Relaxed point defects in Ti2AlN (P63/mmc)

Each is one defect in a periodic cell, named by the atoms that it adds and removes. Nearby atoms may have rearranged, and its site needn't be the most stable one. Unless it was free, the lattice is the bulk crystal's, which may come from another functional.

One Al vacancy (Al23N24Ti48, net moment 1.3 μB), relaxed in r2SCAN:
95
Lattice="-8.929 -5.1551 0 8.929 -5.1551 0 0 0 13.6219" pbc="T T T"
N -1.491 -7.731 0.011
N 1.491 -7.731 0.011
N -5.961 -5.15 0.014
N -2.978 -5.155 0
N 0 -5.165 0.014
N 2.978 -5.155 0
N 5.961 -5.15 0.014
N -4.464 -2.576 0
N -1.487 -2.579 0
N 1.487 -2.579 0
N 4.464 -2.576 0
N 0 -0.004 0.011
Ti -2.98 -6.871 1.169
Ti 0 -6.865 1.163
Ti 2.98 -6.871 1.169
Ti -7.434 -4.3 1.163
Ti -4.458 -4.292 1.166
Ti -1.494 -4.292 1.166
Ti 1.494 -4.292 1.166
Ti 4.458 -4.292 1.166
Ti 7.434 -4.3 1.163
Ti -2.976 -1.725 1.166
Ti 0 -1.723 1.169
Ti 2.976 -1.725 1.166
Al -2.952 -8.59 3.405
Al 2.952 -8.59 3.405
Al -7.455 -5.994 3.405
Al -4.462 -6.016 3.405
Al -1.478 -6.037 3.405
Al 1.478 -6.037 3.405
Al 4.462 -6.016 3.405
Al 7.455 -5.994 3.405
Al -2.976 -3.437 3.405
Al 0 -3.434 3.405
Al 2.976 -3.437 3.405
Ti -2.98 -6.871 5.642
Ti 0 -6.865 5.648
Ti 2.98 -6.871 5.642
Ti -7.434 -4.3 5.648
Ti -4.458 -4.292 5.645
Ti -1.494 -4.292 5.645
Ti 1.494 -4.292 5.645
Ti 4.458 -4.292 5.645
Ti 7.434 -4.3 5.648
Ti -2.976 -1.725 5.645
Ti 0 -1.723 5.642
Ti 2.976 -1.725 5.645
N -1.491 -7.731 6.8
N 1.491 -7.731 6.8
N -5.961 -5.15 6.797
N -2.978 -5.155 6.811
N 0 -5.165 6.797
N 2.978 -5.155 6.811
N 5.961 -5.15 6.797
N -4.464 -2.576 6.811
N -1.487 -2.579 6.811
N 1.487 -2.579 6.811
N 4.464 -2.576 6.811
N 0 -0.004 6.8
Ti -2.976 -8.589 7.973
Ti 0 -8.592 7.962
Ti 2.976 -8.589 7.973
Ti -4.47 -6.011 7.974
Ti -1.491 -6.016 7.973
Ti 1.491 -6.016 7.973
Ti 4.47 -6.011 7.974
Ti -2.976 -3.437 7.978
Ti 0 -3.444 7.974
Ti 2.976 -3.437 7.978
Ti -1.485 -0.861 7.973
Ti 1.485 -0.861 7.973
Al -1.485 -9.449 10.216
Al 1.485 -9.449 10.216
Al -2.982 -6.87 10.216
Al 0 -6.878 10.216
Al 2.982 -6.87 10.216
Al -4.467 -4.294 10.216
Al -1.489 -4.299 10.216
Al 1.489 -4.299 10.216
Al 4.467 -4.294 10.216
Al -2.973 -1.718 10.216
Al 0 -1.725 10.216
Al 2.973 -1.718 10.216
Ti -2.976 -8.589 12.46
Ti 0 -8.592 12.471
Ti 2.976 -8.589 12.46
Ti -4.47 -6.011 12.459
Ti -1.491 -6.016 12.46
Ti 1.491 -6.016 12.46
Ti 4.47 -6.011 12.459
Ti -2.976 -3.437 12.455
Ti 0 -3.444 12.459
Ti 2.976 -3.437 12.455
Ti -1.485 -0.861 12.46
Ti 1.485 -0.861 12.46
